Relaxed structures from a DFT study of gaseous Si(NH2)2; name: diamidosilicon

They can include metastable forms and fragments. An ion may have rearranged or come apart. Learned potentials proposed many of the starting structures.

The neutral form of Si(NH2)2 (4 H, 2 N and 1 Si atoms, singlet), relaxed in ωB97X-D3(BJ):
7
pbc="F F F"
Si 0.966 0.51 0.318
N 0.444 0.011 -1.24
H 1.029 0.154 -2.047
H -0.428 -0.438 -1.48
N -0.385 0.02 1.26
H -0.397 0.171 2.255
H -1.229 -0.428 0.934

The cation of Si(NH2)2 (4 H, 2 N and 1 Si atoms, charge +1, doublet), relaxed in ωB97X-D3(BJ):
7
pbc="F F F"
Si -0.234 0.555 -0.594
N 0.309 -0.937 -1.045
H 0.421 -1.718 -0.407
H 0.484 -1.185 -2.01
N -0.327 0.981 0.998
H -0.764 1.84 1.307
H 0.112 0.465 1.751
